Relaxed point defects in Ni2P (P-62m)

Each is one defect in a periodic cell, named by the atoms that it adds and removes. Nearby atoms may have rearranged, and its site needn't be the most stable one. Unless it was free, the lattice is the bulk crystal's, which may come from another functional.

One interstitial H atom (HNi36P18), relaxed in r2SCAN with the lattice free:
55
Lattice="-5.8276 0.0248 13.4745 0.0058 -0.0072 -20.2092 -2.9022 -5.0169 26.9447" pbc="T T T"
Ni -2.329 -0.057 -11.792
Ni -0.772 -1.267 -6.768
Ni -4.313 0.003 -6.765
P -5.753 -0.086 -5.057
P -2.912 -1.671 -3.36
Ni -0.786 -1.251 -3.331
Ni -4.306 0.008 -3.344
P -2.9 -1.647 -0.02
Ni -4.619 -1.975 1.672
Ni -2.332 -0.147 1.675
Ni -3.637 -3.688 3.38
P -2.892 -1.647 3.37
Ni -6.541 -1.268 3.366
Ni -4.644 -1.995 5.073
P -2.859 -1.59 6.643
P -5.826 -3.301 6.712
Ni -3.629 -3.654 6.859
H -3.604 -2.981 8.411
Ni -4.896 -2.037 8.435
Ni -3.637 -3.663 9.978
P -5.839 -3.295 10.134
P -2.872 -1.593 10.178
P -2.896 -4.991 11.767
Ni -7.547 -2.988 11.791
Ni -1.755 -2.986 11.764
Ni -4.662 -2.012 11.762
Ni -6.564 -1.267 13.442
Ni -3.652 -3.721 13.46
P -5.809 -3.334 13.476
P -2.914 -1.665 13.465
Ni -4.625 -2.038 15.146
Ni -7.549 -2.977 15.152
Ni -1.744 -2.978 15.151
Ni -7.23 -4.999 16.821
Ni -3.648 -3.723 16.834
P -5.804 -3.338 16.831
Ni -6.555 -1.275 16.856
Ni -5.23 -4.981 18.52
Ni -7.54 -2.978 18.535
Ni -4.631 -1.987 18.52
Ni -3.644 -3.692 20.186
P -5.797 -3.322 20.186
Ni -6.543 -1.257 20.19
Ni -5.235 -4.975 21.888
P -2.94 -4.98 21.891
Ni -7.319 -3.077 21.893
P -5.794 -3.32 23.597
P -2.897 -4.979 25.27
Ni -5.211 -4.92 25.295
Ni -7.209 -4.975 26.928
P -8.71 -4.987 28.619
Ni -7.206 -4.984 30.301
P -8.704 -4.986 31.992
Ni -5.217 -4.954 31.957
Ni -7.226 -4.997 33.704
